Relaxed structures from a DFT study of CH3NC(CH3)NCH2 adsorbed on Al-terminated θ-CuAl2(001)

They can include metastable forms and reference structures, such as a clean host or a free molecule. Learned potentials proposed many of the starting structures, and made any amorphous part.

A slab (Al64C4Cu24H8N2), relaxed in rev-vdW-DF2 with the first 48 atoms held:
102
Lattice="12.0884 0 0 0 12.0884 0 0 0 25" pbc="T T F"
Al 3.979 0.957 6
Al 10.023 0.957 6
Al 0.957 2.065 6
Al 7.001 2.065 6
Al 5.088 3.979 6
Al 11.132 3.979 6
Al 2.065 5.088 6
Al 8.11 5.088 6
Al 3.979 7.001 6
Al 10.023 7.001 6
Al 0.957 8.11 6
Al 7.001 8.11 6
Al 5.088 10.023 6
Al 11.132 10.023 6
Al 2.065 11.132 6
Al 8.11 11.132 6
Cu 0 0 7.218
Cu 6.044 0 7.218
Cu 3.022 3.022 7.218
Cu 9.066 3.022 7.218
Cu 0 6.044 7.218
Cu 6.044 6.044 7.218
Cu 3.022 9.066 7.218
Cu 9.066 9.066 7.218
Al 2.065 0.957 8.435
Al 8.11 0.957 8.435
Al 5.088 2.065 8.435
Al 11.132 2.065 8.435
Al 0.957 3.979 8.435
Al 7.001 3.979 8.435
Al 3.979 5.088 8.435
Al 10.023 5.088 8.435
Al 2.065 7.001 8.435
Al 8.11 7.001 8.435
Al 5.088 8.11 8.435
Al 11.132 8.11 8.435
Al 0.957 10.023 8.435
Al 7.001 10.023 8.435
Al 3.979 11.132 8.435
Al 10.023 11.132 8.435
Cu 0 0 9.653
Cu 6.044 0 9.653
Cu 3.022 3.022 9.653
Cu 9.066 3.022 9.653
Cu 0 6.044 9.653
Cu 6.044 6.044 9.653
Cu 3.022 9.066 9.653
Cu 9.066 9.066 9.653
Al 11.183 3.926 10.745
Al 6.947 8.162 10.739
Al 10.016 0.945 10.829
Al 3.974 0.951 10.841
Al 0.978 2.041 10.83
Al 6.998 2.085 10.805
Al 5.106 3.975 10.804
Al 2.083 5.101 10.823
Al 3.967 6.992 10.829
Al 0.936 8.114 10.812
Al 5.063 10.045 10.832
Al 11.138 10.001 10.812
Al 2.06 11.126 10.848
Al 8.124 11.15 10.821
Al 8.115 5.095 10.871
Al 10.024 7.005 10.895
Cu 6.043 0.016 12.128
Cu 3.038 3.02 12.127
Cu 9.062 3.032 12.136
Cu 0.003 6.043 12.111
Cu 6.05 6.035 12.135
Cu 3.003 9.07 12.131
Cu 9.069 9.07 12.108
Cu 0.005 12.067 12.129
Al 5.236 2.216 13.035
Al 10.076 5.045 13.021
Al 8.039 7.075 13.026
Al 2.096 0.928 13.13
Al 8.147 0.921 13.103
Al 11.169 2.08 13.107
Al 0.935 3.945 13.099
Al 3.943 5.119 13.108
Al 2.076 6.984 13.121
Al 5.105 8.144 13.105
Al 0.81 9.875 13.077
Al 6.972 10.001 13.097
Al 10.01 11.142 13.119
Al 3.948 11.164 13.129
Al 7.086 4.061 13.312
Al 11.058 8.026 13.341
N 9.15 6.174 14.528
C 10.169 7.19 14.97
N 7.611 4.533 15.167
C 8.468 5.467 15.519
H 9.674 7.99 15.548
H 10.92 6.706 15.618
H 6.385 2.935 15.724
C 6.953 3.738 16.213
H 6.24 4.345 16.796
H 7.684 3.278 16.894
C 8.756 5.787 16.955
H 8.836 6.871 17.099
H 9.728 5.357 17.25
H 7.988 5.392 17.624

A slab (Al64C4Cu24H8N2), relaxed in rev-vdW-DF2 with the first 48 atoms held:
102
Lattice="12.0884 0 0 0 12.0884 0 0 0 25" pbc="T T F"
Al 3.979 0.957 6
Al 10.023 0.957 6
Al 0.957 2.065 6
Al 7.001 2.065 6
Al 5.088 3.979 6
Al 11.132 3.979 6
Al 2.065 5.088 6
Al 8.11 5.088 6
Al 3.979 7.001 6
Al 10.023 7.001 6
Al 0.957 8.11 6
Al 7.001 8.11 6
Al 5.088 10.023 6
Al 11.132 10.023 6
Al 2.065 11.132 6
Al 8.11 11.132 6
Cu 0 0 7.218
Cu 6.044 0 7.218
Cu 3.022 3.022 7.218
Cu 9.066 3.022 7.218
Cu 0 6.044 7.218
Cu 6.044 6.044 7.218
Cu 3.022 9.066 7.218
Cu 9.066 9.066 7.218
Al 2.065 0.957 8.435
Al 8.11 0.957 8.435
Al 5.088 2.065 8.435
Al 11.132 2.065 8.435
Al 0.957 3.979 8.435
Al 7.001 3.979 8.435
Al 3.979 5.088 8.435
Al 10.023 5.088 8.435
Al 2.065 7.001 8.435
Al 8.11 7.001 8.435
Al 5.088 8.11 8.435
Al 11.132 8.11 8.435
Al 0.957 10.023 8.435
Al 7.001 10.023 8.435
Al 3.979 11.132 8.435
Al 10.023 11.132 8.435
Cu 0 0 9.653
Cu 6.044 0 9.653
Cu 3.022 3.022 9.653
Cu 9.066 3.022 9.653
Cu 0 6.044 9.653
Cu 6.044 6.044 9.653
Cu 3.022 9.066 9.653
Cu 9.066 9.066 9.653
Al 6.948 2.116 10.745
Al 11.184 9.97 10.739
Al 3.967 0.95 10.828
Al 0.934 2.072 10.812
Al 5.063 4 10.83
Al 11.136 3.959 10.812
Al 2.059 5.083 10.848
Al 8.123 5.104 10.823
Al 3.973 6.996 10.841
Al 10.015 6.989 10.829
Al 0.978 8.085 10.832
Al 6.997 8.127 10.804
Al 5.107 10.019 10.805
Al 2.083 11.146 10.821
Al 10.027 0.958 10.895
Al 8.118 11.136 10.871
Cu 0.004 0.002 12.108
Cu 3.001 3.028 12.129
Cu 9.065 3.025 12.111
Cu 0.003 6.025 12.131
Cu 6.042 6.06 12.127
Cu 3.038 9.066 12.128
Cu 9.057 9.072 12.134
Cu 6.054 12.084 12.136
Al 8.07 1.008 13.019
Al 5.238 8.256 13.036
Al 10.1 11.057 13.029
Al 2.074 0.945 13.12
Al 5.102 2.102 13.107
Al 0.808 3.832 13.077
Al 6.967 3.957 13.099
Al 3.95 5.118 13.13
Al 10.005 5.099 13.12
Al 2.098 6.971 13.129
Al 8.14 6.966 13.109
Al 11.167 8.127 13.105
Al 0.935 9.994 13.097
Al 3.941 11.171 13.101
Al 11.048 1.991 13.341
Al 7.083 10.105 13.309
N 9.201 0.079 14.529
C 10.215 1.1 14.971
N 7.546 10.641 15.162
H 11.019 0.605 15.545
C 8.484 11.492 15.518
H 9.731 1.849 15.621
H 5.911 9.465 15.722
C 6.732 10.009 16.209
H 7.317 9.279 16.792
H 6.298 10.755 16.891
C 8.777 11.78 16.959
H 9.834 12.024 17.105
H 8.194 0.567 17.296
H 8.511 10.933 17.599

A slab (Al64C4Cu24H8N2), relaxed in rev-vdW-DF2 with the first 48 atoms held:
102
Lattice="12.0884 0 0 0 12.0884 0 0 0 25" pbc="T T F"
Al 3.979 0.957 6
Al 10.023 0.957 6
Al 0.957 2.065 6
Al 7.001 2.065 6
Al 5.088 3.979 6
Al 11.132 3.979 6
Al 2.065 5.088 6
Al 8.11 5.088 6
Al 3.979 7.001 6
Al 10.023 7.001 6
Al 0.957 8.11 6
Al 7.001 8.11 6
Al 5.088 10.023 6
Al 11.132 10.023 6
Al 2.065 11.132 6
Al 8.11 11.132 6
Cu 0 0 7.218
Cu 6.044 0 7.218
Cu 3.022 3.022 7.218
Cu 9.066 3.022 7.218
Cu 0 6.044 7.218
Cu 6.044 6.044 7.218
Cu 3.022 9.066 7.218
Cu 9.066 9.066 7.218
Al 2.065 0.957 8.435
Al 8.11 0.957 8.435
Al 5.088 2.065 8.435
Al 11.132 2.065 8.435
Al 0.957 3.979 8.435
Al 7.001 3.979 8.435
Al 3.979 5.088 8.435
Al 10.023 5.088 8.435
Al 2.065 7.001 8.435
Al 8.11 7.001 8.435
Al 5.088 8.11 8.435
Al 11.132 8.11 8.435
Al 0.957 10.023 8.435
Al 7.001 10.023 8.435
Al 3.979 11.132 8.435
Al 10.023 11.132 8.435
Cu 0 0 9.653
Cu 6.044 0 9.653
Cu 3.022 3.022 9.653
Cu 9.066 3.022 9.653
Cu 0 6.044 9.653
Cu 6.044 6.044 9.653
Cu 3.022 9.066 9.653
Cu 9.066 9.066 9.653
Al 3.982 0.941 10.824
Al 9.991 0.919 10.806
Al 0.966 2.063 10.835
Al 6.982 2.053 10.834
Al 5.101 3.962 10.817
Al 11.151 3.956 10.806
Al 2.071 5.081 10.828
Al 8.121 5.085 10.828
Al 3.953 6.967 10.767
Al 10.024 6.984 10.813
Al 0.958 8.12 10.816
Al 6.974 8.155 10.83
Al 11.157 10.001 10.789
Al 2.097 11.146 10.816
Al 8.078 11.094 10.841
Al 5.078 10.046 10.9
Cu 0.023 0.018 12.101
Cu 3.018 3.025 12.122
Cu 9.055 3.002 12.123
Cu 0.024 6.053 12.118
Cu 6.072 6.056 12.144
Cu 3.034 9.07 12.102
Cu 9.053 9.062 12.125
Cu 6.049 12.052 12.16
Al 8.256 6.88 13.036
Al 5.109 8.107 13.02
Al 10.07 11.169 13.046
Al 2.153 0.884 13.088
Al 8.154 0.925 13.117
Al 5.059 2.041 13.142
Al 11.157 2.095 13.092
Al 6.931 3.895 13.094
Al 0.921 3.952 13.109
Al 10.088 5.029 13.148
Al 3.973 5.109 13.113
Al 2.125 6.979 13.102
Al 11.194 8.16 13.08
Al 0.957 10.031 13.11
Al 3.971 11.118 13.323
Al 7.336 10.288 13.465
N 5.758 9.255 14.458
C 4.681 10.178 14.974
N 7.783 9.606 15.312
C 6.674 8.947 15.486
H 3.897 9.608 15.504
H 5.135 10.899 15.679
H 9.489 8.535 15.932
H 9.626 10.312 15.976
C 8.947 9.469 16.165
H 6.775 6.998 16.321
C 6.352 7.986 16.577
H 5.265 7.872 16.677
H 8.67 9.461 17.23
H 6.781 8.291 17.541
